Relaxed surfaces of MgNi4O8 (R-3m)

Miller indices refer to the conventional cell with roughly a = 5.7 Å, c = 14.8 Å. A slab's termination, or an adsorbate's site, needn't be the most stable one. Unless it was free, the lattice is the bulk crystal's, which may come from another functional.

A (0001) slab with H2O added as an adsorbate (H2Mg4Ni16O33), relaxed in r2SCAN with the first 35 atoms held:
55
Lattice="5.6439 0 0 0 9.7731 0 0 0 24.0705" pbc="T T F"
Mg 2.822 8.177 6.187
O 2.822 6.61 7.284
O 1.472 8.93 7.306
O 4.172 8.93 7.306
O 2.822 1.634 7.399
O 0 1.715 7.404
O 1.367 4.038 7.409
O 4.276 4.038 7.409
O 0 6.51 7.354
Ni 1.404 2.455 8.342
Ni 4.24 2.455 8.342
Ni 0 4.872 8.316
Ni 1.395 7.324 8.328
Ni 4.248 7.324 8.328
Ni 0 0.032 8.401
Ni 2.822 0.029 8.354
Ni 2.822 4.864 8.387
O 0 3.27 9.283
O 1.328 5.771 9.319
O 4.316 5.771 9.319
O 0 8.017 9.338
O 2.822 8.145 9.266
O 1.525 0.864 9.363
O 4.119 0.864 9.363
O 2.822 3.135 9.379
Mg 2.822 1.65 10.792
Mg 0 6.492 10.779
O 2.822 0.125 12.233
O 0 5.006 12.192
O 1.297 7.278 12.208
O 4.347 7.278 12.208
O 1.494 2.371 12.252
O 4.15 2.371 12.252
O 2.822 4.872 12.289
O 0 9.77 12.305
Ni 1.423 0.813 13.243
Ni 4.222 0.812 13.247
Ni 0 3.267 13.196
Ni 1.42 5.684 13.234
Ni 4.222 5.684 13.233
Ni 0.001 8.124 13.205
Ni 2.824 8.11 13.156
Ni 2.822 3.263 13.256
O 2.821 1.623 14.213
O 1.456 4.101 14.168
O 4.187 4.101 14.168
O 2.82 6.427 14.173
O 5.637 6.517 14.199
O 1.36 8.992 14.219
O 4.294 8.985 14.234
O 0.002 1.485 14.309
Mg 0.01 9.628 15.455
H 5.586 7.238 15.747
O 0.072 7.881 16.514
H 0.897 7.578 16.907

A (0001) slab with H2O added as an adsorbate (H2Mg4Ni16O33), relaxed in HSE06+D4 with the first 35 atoms held:
55
Lattice="5.6439 0 0 0 9.7731 0 0 0 24.0705" pbc="T T F"
Mg 2.822 8.177 6.187
O 2.822 6.61 7.284
O 1.472 8.93 7.306
O 4.172 8.93 7.306
O 2.822 1.634 7.399
O 0 1.715 7.404
O 1.367 4.038 7.409
O 4.276 4.038 7.409
O 0 6.51 7.354
Ni 1.404 2.455 8.342
Ni 4.24 2.455 8.342
Ni 0 4.872 8.316
Ni 1.395 7.324 8.328
Ni 4.248 7.324 8.328
Ni 0 0.032 8.401
Ni 2.822 0.029 8.354
Ni 2.822 4.864 8.387
O 0 3.27 9.283
O 1.328 5.771 9.319
O 4.316 5.771 9.319
O 0 8.017 9.338
O 2.822 8.145 9.266
O 1.525 0.864 9.363
O 4.119 0.864 9.363
O 2.822 3.135 9.379
Mg 2.822 1.65 10.792
Mg 0 6.492 10.779
O 2.822 0.125 12.233
O 0 5.006 12.192
O 1.297 7.278 12.208
O 4.347 7.278 12.208
O 1.494 2.371 12.252
O 4.15 2.371 12.252
O 2.822 4.872 12.289
O 0 9.77 12.305
Ni 1.421 0.815 13.221
Ni 4.224 0.814 13.225
Ni 0 3.276 13.204
Ni 2.822 3.276 13.243
Ni 1.428 5.682 13.22
Ni 4.215 5.682 13.22
Ni 0.001 8.122 13.185
Ni 2.824 8.112 13.154
O 2.822 1.612 14.167
O 1.503 4.131 14.164
O 4.141 4.13 14.164
O 2.82 6.407 14.154
O 5.638 6.529 14.16
O 1.342 8.999 14.191
O 4.312 8.992 14.206
O 0.001 1.465 14.277
Mg 0.01 9.623 15.433
H 5.596 7.228 15.716
O 0.083 7.87 16.478
H 0.906 7.57 16.874
